Relaxed point defects in HfW2C2 (R-3m)

Each is one defect in a periodic cell, named by the atoms that it adds and removes. Nearby atoms may have rearranged, and its site needn't be the most stable one. Unless it was free, the lattice is the bulk crystal's, which may come from another functional.

Cu in place of one Hf atom (C24CuHf11W24), relaxed in r2SCAN:
60
Lattice="4.639 -8.0349 0 1.5463 6.2494 7.4448 -9.2779 -5.3566 0" pbc="T T T"
Hf 0.012 -5.35 0.002
Cu 0.007 0.004 0.399
C -6.182 -8.926 1.414
C -3.089 -8.935 1.406
C 0.009 -8.921 1.413
C 1.561 -6.252 1.419
C -4.644 -6.243 1.406
C -1.535 -6.243 1.409
C -6.191 -3.575 1.41
C -3.082 -3.567 1.413
C 0.005 -3.557 1.419
C -4.641 -11.581 1.462
C -7.711 -6.264 1.462
C -1.559 -0.9 1.475
W -4.631 -9.782 2.601
W -6.148 -7.155 2.601
W -3.089 -7.14 2.58
W 0 -7.139 2.575
W -7.747 -4.473 2.581
W -4.653 -4.47 2.572
W -1.544 -4.466 2.575
W 1.551 -4.461 2.577
W -6.197 -1.794 2.572
W -3.148 -1.817 2.606
W -0.001 -1.766 2.584
W -1.53 0.882 2.584
W 0.055 -5.325 4.83
W 3.065 0.02 4.83
W 1.55 2.645 4.83
W -1.572 -8.012 4.861
W -3.086 -5.391 4.861
W 3.108 -5.34 4.858
W -4.633 -2.675 4.856
W -1.544 -2.672 4.857
W 1.569 -2.673 4.858
W 4.682 -2.654 4.866
W -3.085 -0.001 4.857
W 0.012 0.007 4.862
C -1.553 -6.253 5.973
C -3.09 -3.582 6.011
C -0.001 -3.572 6.018
C 3.109 -3.562 6.02
C -4.647 -0.885 6.011
C -1.549 -0.894 6.022
C 1.559 -0.895 6.027
C 4.654 -0.89 5.984
C -3.094 1.785 6.018
C 0.005 1.797 6.027
C 3.099 1.789 6.022
C 1.556 4.476 5.984
Hf -4.616 -4.498 7.433
Hf -1.567 -4.506 7.429
Hf 1.55 -4.462 7.442
Hf -3.095 -1.787 7.438
Hf 0.007 -1.789 7.439
Hf 3.147 -1.78 7.435
Hf -6.203 -1.749 7.433
Hf -4.686 0.895 7.429
Hf -1.546 0.901 7.439
Hf 0.032 3.615 7.435

Cu in place of one W atom (C24CuHf12W23), relaxed in r2SCAN:
60
Lattice="4.639 -8.0349 0 1.5463 6.2494 7.4448 -9.2779 -5.3566 0" pbc="T T T"
Hf -3.087 -10.708 0
Hf -4.665 -8.05 0.04
Hf 1.574 -8.041 0.038
Hf -6.178 -5.355 0
Hf 3.095 -5.361 0
Hf -9.262 -5.348 0.023
Hf -4.634 -2.676 0.008
Hf -1.538 -2.651 0.038
Hf 1.544 -2.674 0
C -4.631 -11.612 1.446
C -6.194 -8.933 1.435
C -3.087 -8.928 1.425
C 0.005 -8.919 1.412
C -1.548 -6.25 1.4
C 1.546 -6.25 1.4
C -7.732 -6.24 1.446
C -4.637 -6.244 1.425
C -6.177 -3.566 1.41
C -3.082 -3.571 1.412
C -0.001 -3.571 1.4
C -1.522 -0.879 1.447
W -4.647 -9.836 2.599
W -6.203 -7.141 2.599
W -3.096 -7.144 2.58
W -0.033 -7.142 2.574
W 3.025 -7.105 2.582
W -4.595 -4.461 2.577
W -1.563 -4.492 2.574
W 1.531 -4.473 2.573
W -7.65 -4.417 2.588
W -0.002 -1.862 2.582
W -3.069 -1.772 2.599
W -6.161 -1.749 2.577
W 0.027 -5.341 4.849
Cu 0.004 0.002 4.843
W -1.545 -8.028 4.861
W -3.086 -5.358 4.861
W 3.138 -5.352 4.878
W -4.647 -2.683 4.859
W 4.657 -2.668 4.867
W -1.564 -2.643 4.88
W 1.573 -2.642 4.878
W -3.071 -0.033 4.88
W 3.079 -0.028 4.882
W 1.516 2.681 4.882
C -1.533 -6.242 6.018
C -3.096 -3.571 6.019
C 0.007 -3.566 6.007
C 3.101 -3.566 6.023
C -4.64 -0.895 6.019
C -1.58 -0.912 6.018
C 1.585 -0.911 6.02
C 4.645 -0.888 6.03
C -3.084 1.789 6.007
C 0.004 1.828 6.02
C 3.084 1.78 6.019
C 1.553 4.467 6.03
Hf 0.004 -1.775 7.405
Hf -1.535 0.89 7.405
Hf 1.549 0.894 7.428

Cu in place of one C atom (C23CuHf12W24), relaxed in r2SCAN:
60
Lattice="4.639 -8.0349 0 1.5463 6.2494 7.4448 -9.2779 -5.3566 0" pbc="T T T"
Hf -3.101 -10.721 0.003
Hf -4.636 -8.033 0.005
Hf -6.196 -5.36 0.003
Hf -4.638 -2.678 0.019
C -4.63 -11.61 1.399
C -6.209 -8.941 1.412
C -3.102 -8.94 1.424
C 0.009 -8.931 1.409
C -4.654 -6.251 1.424
C 1.553 -6.256 1.411
C -7.731 -6.239 1.399
C -6.183 -3.57 1.435
C -3.091 -3.561 1.409
C -0.002 -3.562 1.411
C -1.523 -0.879 1.399
Cu -1.55 -6.251 1.604
W -4.686 -9.847 2.578
W -6.232 -7.17 2.578
W -7.732 -4.464 2.578
W -4.61 -4.482 2.565
W 1.506 -4.487 2.564
W -6.187 -1.752 2.565
W -3.05 -1.761 2.575
W 0.014 -1.745 2.586
W -1.505 0.885 2.586
W -3.343 -7.287 2.71
W 0.24 -7.283 2.698
W -1.548 -4.186 2.698
W 3.102 -5.348 4.849
W 1.558 -2.674 4.849
W 3.107 -0.019 4.847
W 1.537 2.7 4.847
W -1.539 -8.02 4.855
W -3.076 -5.357 4.855
W 0 -5.357 4.861
W -4.638 -2.678 4.859
W -1.561 -2.661 4.872
W 4.637 -2.68 4.879
W -3.085 -0.021 4.872
W -0.019 -0.011 4.878
C -1.542 -6.247 6.024
C -3.104 -3.574 6.023
C 0.005 -3.579 6.013
C 3.075 -3.581 6.017
C -4.647 -0.901 6.023
C -1.544 -0.891 6.044
C 1.559 -0.901 6.011
C 4.64 -0.886 6.018
C -3.097 1.794 6.013
C -0.001 1.801 6.011
C 3.099 1.789 5.995
C 1.553 4.461 6.018
Hf 1.604 0.926 7.339
Hf -3.091 -7.141 7.423
Hf -4.629 -4.47 7.443
Hf 0.005 -1.854 7.359
Hf -6.186 -1.774 7.443
Hf 3.089 -1.782 7.443
Hf -1.603 0.932 7.359
Hf 0.001 3.566 7.443
